Relaxed structures: P3121 BeF2(10-11) on F-43m AlAs(110)

3 cells of BeF2(10-11) on 4 of AlAs(110), with [2-1-1-3] along [1-1-2]; the film is strained by +1.1% and +0.3% in the plane and −0.1% along its normal. The learned potential PET-MAD placed the film on the substrate, for up to three pairs of terminations. DFT then relaxed up to 6 Å on each side of the interface, with the rest of the substrate held and the rest of the film rigid, and the same atoms of each slab alone.

The interface (36 Al, 36 As, 54 Be and 108 F atoms), relaxed in r2SCAN+rVV10:
234
Lattice="4.0073 5.6672 0 -12.0219 5.6672 0 0 0 50.4" pbc="T T F"
As -6.015 4.08 7.275
As -2.008 4.08 7.275
As 2 4.08 7.275
As -6.015 9.747 7.275
Al -8.018 5.238 7.955
Al -4.011 5.238 7.955
Al -0.003 5.238 7.955
Al -8.018 10.905 7.955
Al -6.01 2.849 9.397
Al -2.003 2.849 9.397
Al 2.004 2.848 9.397
Al -6.01 8.516 9.397
As -0.001 1.425 9.511
As -8.015 7.093 9.511
As -4.008 7.093 9.511
As -0.001 7.093 9.511
As -6.01 4.222 11.474
As -2.003 4.222 11.474
As 2.005 4.222 11.474
Al -8.013 5.652 11.514
Al -4.006 5.652 11.514
Al 0.001 5.652 11.514
As -6.01 9.889 11.474
Al -8.013 11.32 11.514
As 0 1.417 13.496
Al -6.011 2.834 13.496
Al -2.004 2.834 13.496
Al 2.004 2.834 13.496
As -8.015 7.084 13.496
As -4.007 7.084 13.496
As 0 7.084 13.496
Al -6.011 8.501 13.496
Al 0 0 15.5
As -6.011 4.25 15.5
As -2.004 4.25 15.5
As 2.004 4.25 15.5
Al -8.015 5.667 15.5
Al -4.007 5.667 15.5
Al 0 5.667 15.5
As -6.011 9.918 15.5
As 0 1.417 17.504
Al -6.011 2.834 17.504
Al -2.004 2.834 17.504
Al 2.004 2.834 17.504
As -8.015 7.084 17.504
As -4.007 7.084 17.504
As 0 7.084 17.504
Al -6.011 8.501 17.504
As -6.017 9.934 19.444
Al -0.01 0.006 19.467
As -2.034 4.199 19.534
As 1.972 4.285 19.506
Al -7.981 5.622 19.471
Al -3.961 5.703 19.51
As -5.939 4.248 19.574
Al -0.064 5.685 19.579
As -0.032 1.517 21.43
As -7.998 7.071 21.413
As -3.902 7.251 21.423
Al -9.958 8.464 21.449
Al -6.004 8.499 21.41
Al -2.163 2.76 21.538
Al -5.927 3.016 21.747
As -0.106 6.941 21.751
Al -7.903 10.956 22.858
Al -8.15 5.589 23.324
Al -3.859 5.877 23.388
As -6.002 9.715 23.449
As 2.176 4.052 23.529
As -2.257 4.017 23.596
Al -0.037 5.099 23.555
As -5.958 4.613 23.767
F -3.225 7.114 24.618
F -8.567 6.315 24.946
F -0.667 7.715 25.313
Be -3.178 2.599 25.38
F 0.077 5.074 25.36
F -2.227 1.427 25.748
Be -8.904 9.834 25.722
Be -2.134 7.328 25.806
F 0.038 2.485 25.935
F 3.73 5.608 25.9
F -5.882 7.319 25.918
Be -5.923 5.774 25.98
F -7.795 8.873 26.116
Be -8.657 5.538 26.314
F -2.109 5.871 26.317
F -5.29 9.81 26.256
Be -0.829 1.294 26.437
Be 0.4 3.931 26.381
Be -6.318 8.683 26.549
F -3.038 3.513 26.593
F -4.621 5.379 26.638
F 1.917 4.008 26.684
F -7.171 5.341 26.748
Be -3.172 4.985 26.96
F -2.583 8.152 27.085
F -9.409 6.37 27.365
F -0.404 4.205 27.657
F -0.823 1.248 28.01
F -6.325 8.678 28.109
F -2.965 5.128 28.446
Be -2.685 8.263 28.673
Be -9.385 6.407 28.919
F -3.356 2.687 29.117
F 3.258 4.633 29.07
F -6.099 6.456 29.107
F -6.296 4.008 29.175
Be -0.074 4.375 29.154
F -4.136 7.998 29.199
Be -0.35 0.444 29.282
F -8.844 7.791 29.325
Be -5.702 7.931 29.296
F 0.379 5.836 29.369
F -10.824 6.183 29.442
F -1.648 7.322 29.371
F 1.062 3.418 29.527
Be -2.823 4.073 29.532
F -8.391 5.36 29.497
Be -6.853 5.31 29.789
Be -0.156 7.225 29.794
Be -9.437 9.124 29.798
F -1.337 3.99 29.955
F -0.998 0.904 30.633
F -3.67 4.683 30.633
F -6.341 8.461 30.633
F -6.57 5.472 31.32
F 0.109 7.361 31.32
F -9.242 9.25 31.32
Be -0.765 1.073 32.156
Be -3.437 4.852 32.156
F -0.097 5.027 32.216
F -9.447 6.916 32.216
Be -6.109 8.63 32.156
F -2.769 8.805 32.216
F -0.271 2.516 32.441
F -2.942 6.294 32.441
F -5.614 10.072 32.441
Be -6.288 4.576 32.545
Be 0.391 6.465 32.545
Be -8.96 8.354 32.545
F -2.35 3.875 32.649
F -11.7 5.764 32.649
F -5.021 7.653 32.649
Be -0.827 3.868 32.935
F -4.773 4.558 32.875
Be -10.177 5.757 32.935
F 1.906 6.447 32.875
Be -3.498 7.646 32.935
F -7.444 8.336 32.875
F -7.04 5.133 33.772
F -0.362 7.022 33.772
F -9.712 8.911 33.772
F -0.59 4.033 34.459
F -9.941 5.922 34.459
F -3.262 7.811 34.459
Be -6.808 5.302 35.296
Be -0.129 7.191 35.296
Be -9.479 9.08 35.296
F -0.796 1.699 35.356
F -3.468 5.477 35.356
F -6.139 9.255 35.356
F -3.642 2.966 35.58
F 3.037 4.855 35.58
F -6.313 6.744 35.58
Be -0.309 3.137 35.684
Be -9.659 5.026 35.684
Be -2.98 6.915 35.684
F -5.721 4.325 35.788
F 0.958 6.214 35.788
F -8.392 8.104 35.788
F 1.207 3.119 36.014
F -8.143 5.008 36.014
F -1.464 6.897 36.014
Be -4.198 4.318 36.074
Be 2.481 6.208 36.074
Be -6.869 8.097 36.074
F -1.061 3.694 36.912
F -10.411 5.583 36.912
F -3.732 7.472 36.912
F -1.29 0.705 37.598
F -3.961 4.483 37.598
F -6.633 8.262 37.598
F -4.133 2.142 38.433
Be -0.814 3.893 38.426
F 2.546 4.031 38.433
Be -10.165 5.782 38.426
F -6.804 5.92 38.433
Be -3.486 7.671 38.426
F -7.027 3.445 38.684
F -0.348 5.334 38.684
F -9.699 7.223 38.684
Be -3.686 3.568 38.807
Be 2.993 5.457 38.807
Be -6.357 7.346 38.807
F 0.272 2.937 38.953
F -9.079 4.826 38.953
F -2.4 6.715 38.953
Be 1.81 2.912 39.218
F -2.158 3.587 39.179
Be -7.541 4.801 39.218
F -11.508 5.476 39.179
Be -0.862 6.69 39.218
F -4.829 7.366 39.179
F -4.462 4.063 40.042
F 2.217 5.952 40.042
F -7.133 7.841 40.042
F 2.104 3.114 40.701
F -7.247 5.003 40.701
F -0.568 6.892 40.701
F -1.076 2.045 41.641
Be -4.27 4.347 41.552
F -0.729 4.556 41.557
F -3.748 5.823 41.641
Be 2.408 6.236 41.552
F -10.079 6.445 41.557
Be -6.942 8.125 41.552
F -3.401 8.334 41.557
F -6.419 9.601 41.641
Be -1.598 3.415 41.803
Be -10.949 5.304 41.803
Be -4.27 7.193 41.803
F -3.06 3.51 42.085
Be -7.092 4.195 42.066
F 3.618 5.399 42.085
Be -0.413 6.084 42.066
F -5.732 7.288 42.085
Be -9.763 7.973 42.066
F -5.535 4.17 42.341
F 1.144 6.059 42.341
F -8.207 7.949 42.341
F 1.379 2.716 43.119
F -7.971 4.606 43.119
F -1.293 6.495 43.119

The strained slab of P3121 BeF2(10-11) alone (54 Be and 108 F atoms), relaxed in r2SCAN+rVV10:
162
Lattice="4.0073 5.6672 0 -12.0219 5.6672 0 0 0 32" pbc="T T F"
F -6.228 2.949 7.04
F -9.101 6.806 7.038
F 0.14 5.002 7.063
F -0.144 2.493 7.779
F -2.818 6.192 7.798
F -5.512 10.004 7.784
F 3.712 5.583 8.028
F -5.722 7.44 8.05
F -3.074 3.62 8.054
Be 0.309 3.989 8.059
Be -9.013 5.815 8.063
Be -2.262 7.644 8.089
Be -3.432 2.196 8.318
Be -6.103 6.026 8.331
Be -8.758 9.852 8.291
F -2.276 1.291 8.467
F 1.876 3.811 8.52
F -4.984 5.093 8.541
F -7.673 8.877 8.505
Be -0.71 1.337 8.556
Be -3.416 5.058 8.582
F -7.47 5.582 8.572
Be -6.103 8.868 8.572
F -0.756 7.393 8.688
F -9.724 6.218 9.434
F -3.032 8.102 9.415
F -0.386 4.324 9.453
F -0.389 1.41 10.075
F -3.047 5.157 10.086
F -5.751 8.958 10.08
F -3.385 2.832 10.947
Be -0.071 4.528 10.928
F 3.283 4.737 10.933
Be -9.421 6.426 10.912
F -6.08 6.62 10.931
Be -2.741 8.309 10.897
F -6.261 4.102 11.178
F 0.426 5.984 11.199
F -8.917 7.883 11.181
Be -0.196 0.505 11.308
Be -2.857 4.263 11.323
Be -5.544 8.053 11.309
F 1.047 3.586 11.428
F -8.316 5.481 11.435
F -1.634 7.373 11.434
F -1.368 4.211 11.724
Be -6.8 5.45 11.691
F -10.726 6.119 11.698
Be -0.118 7.337 11.693
F -4.049 7.995 11.681
Be -9.46 9.233 11.69
F -0.966 1.062 12.522
F -3.637 4.84 12.522
F -6.309 8.618 12.522
F -3.866 1.852 13.208
F -6.537 5.63 13.208
F -9.209 9.408 13.208
Be -0.733 1.231 14.045
Be -3.405 5.009 14.045
Be -6.076 8.787 14.045
F -6.743 3.295 14.105
F -0.064 5.184 14.105
F -9.415 7.074 14.105
F -0.238 2.673 14.33
F -9.589 4.562 14.33
F -2.91 6.452 14.33
Be -6.256 4.733 14.434
Be 0.423 6.622 14.434
Be -8.927 8.511 14.434
F -2.317 4.033 14.537
F -11.668 5.922 14.537
F -4.989 7.811 14.537
Be -0.795 4.026 14.823
F -4.74 4.716 14.764
Be -10.145 5.915 14.823
F 1.939 6.605 14.764
Be -3.466 7.804 14.823
F -7.411 8.494 14.764
F 2.342 3.401 15.661
F -7.008 5.29 15.661
F -0.329 7.179 15.661
F -0.558 4.191 16.348
F -9.908 6.08 16.348
F -3.229 7.969 16.348
F -0.764 1.856 17.244
Be -6.775 5.459 17.184
F -3.435 5.635 17.244
Be -0.097 7.348 17.184
Be -9.447 9.237 17.184
F -6.107 9.413 17.244
F -3.609 3.123 17.469
F 3.07 5.013 17.469
F -6.281 6.902 17.469
Be -0.276 3.294 17.573
Be -9.626 5.183 17.573
Be -2.948 7.072 17.573
F -5.688 4.483 17.677
F 0.991 6.372 17.677
F -8.36 8.261 17.677
F 1.24 3.277 17.903
F -8.111 5.166 17.903
F -1.432 7.055 17.903
Be -4.165 4.476 17.963
Be 2.514 6.365 17.963
Be -6.837 8.254 17.963
F -1.028 3.851 18.8
F -10.379 5.74 18.8
F -3.7 7.629 18.8
F -1.257 0.863 19.487
F -3.929 4.641 19.487
F -6.6 8.419 19.487
F -4.1 2.3 20.322
Be -0.782 4.05 20.314
F 2.579 4.189 20.322
Be -10.132 5.939 20.314
F -6.772 6.078 20.322
Be -3.453 7.828 20.314
F -6.995 3.602 20.573
F -0.316 5.491 20.573
F -9.666 7.38 20.573
Be -3.653 3.725 20.695
Be 3.026 5.615 20.695
Be -6.325 7.504 20.695
F 0.304 3.094 20.842
F -9.046 4.983 20.842
F -2.367 6.872 20.842
Be 1.842 3.069 21.107
F -2.125 3.745 21.068
Be -7.508 4.958 21.107
F -11.476 5.634 21.068
Be -0.829 6.847 21.107
F -4.797 7.523 21.068
F -4.429 4.22 21.93
F 2.25 6.109 21.93
F -7.101 7.998 21.93
F 2.136 3.272 22.59
F -7.214 5.16 22.59
F -0.535 7.05 22.59
Be -4.238 4.505 23.441
F -0.697 4.713 23.445
Be 2.441 6.394 23.441
F -10.047 6.603 23.445
Be -6.91 8.283 23.441
F -3.368 8.492 23.445
F -1.043 2.203 23.53
F -3.715 5.981 23.53
F -6.387 9.759 23.53
Be -1.566 3.573 23.692
Be -10.916 5.462 23.692
Be -4.237 7.351 23.692
F -3.028 3.668 23.974
Be -7.059 4.353 23.954
F 3.651 5.557 23.974
Be -0.38 6.242 23.954
F -5.699 7.446 23.974
Be -9.731 8.131 23.954
F -5.503 4.328 24.23
F 1.176 6.217 24.23
F -8.174 8.106 24.23
F 1.411 2.874 25.008
F -7.939 4.763 25.008
F -1.26 6.652 25.008
